Relaxed crystal structures

AgErS2 (I41md), relaxed in r2SCAN:
{"group": "I4_1md", "cell": {"a": 5.372, "c": 11.907}, "sites": [["Ag", "4a", 0, 0, 0], ["Er", "4a", 0, 0, 0.4626], ["S", "4a", 0, 0, 0.2323], ["S", "4a", 0, 0, 0.6881]]}

LiAgGa2S4 (I-4), relaxed in r2SCAN:
{"group": "I-4", "cell": {"a": 5.672, "c": 10.339}, "sites": [["Ag", "2a", 0, 0, 0], ["Li", "2c", 0, 0.5, 0.25], ["Ga", "2b", 0, 0, 0.5], ["Ga", "2d", 0, 0.5, 0.75], ["S", "8g", 0.2811, 0.2578, 0.1294]]}

LiAgAl2S4 (Pc), relaxed in r2SCAN:
{"group": "Pn", "cell": {"a": 6.33, "b": 6.542, "c": 7.943, "beta": 89.95}, "sites": [["Li", "2a", 0, 0.3352, 0.25], ["Ag", "2a", 0.0095, 0.834, -0.0046], ["Al", "2a", 0.004, 0.3243, 0.7483], ["Al", "2a", 0.0038, 0.8195, 0.4994], ["S", "2a", 0.3602, 0.799, 0.4865], ["S", "2a", 0.4101, 0.8475, 0.0128], ["S", "2a", 0.386, 0.3503, 0.2277], ["S", "2a", 0.3606, 0.3201, 0.7675]]}

AgAlSiS4 (I-4), relaxed in r2SCAN:
{"group": "I-4", "cell": {"a": 5.581, "c": 9.625}, "sites": [["Ag", "2a", 0, 0, 0], ["Si", "2b", 0, 0, 0.5], ["Al", "2d", 0, 0.5, 0.75], ["S", "8g", 0.2867, 0.2773, 0.1312]]}

LiAgAl2S4 (Pmn21), relaxed in r2SCAN:
{"group": "Pmn2_1", "cell": {"a": 7.407, "b": 6.964, "c": 6.344}, "sites": [["Al", "4b", 0.25, 0.3465, 0], ["Ag", "2a", 0, 0.8409, 0.0141], ["Li", "2a", 0, 0.1694, 0.5003], ["S", "4b", 0.2419, 0.3595, 0.3558], ["S", "2a", 0, 0.8266, 0.412], ["S", "2a", 0, 0.1878, 0.8851]]}

AgAlSiS4 (Pc), relaxed in r2SCAN:
{"group": "Pn", "cell": {"a": 6.148, "b": 6.265, "c": 7.766, "beta": 90.24}, "sites": [["Ag", "2a", 0.005, 0.8385, -0.003], ["Al", "2a", -0.0013, 0.3197, 0.7501], ["Si", "2a", 0.0005, 0.8131, 0.5], ["S", "2a", 0.3473, 0.7804, 0.5013], ["S", "2a", 0.4159, 0.8556, 0.0032], ["S", "2a", 0.369, 0.3424, 0.22], ["S", "2a", 0.3675, 0.3321, 0.7758]]}
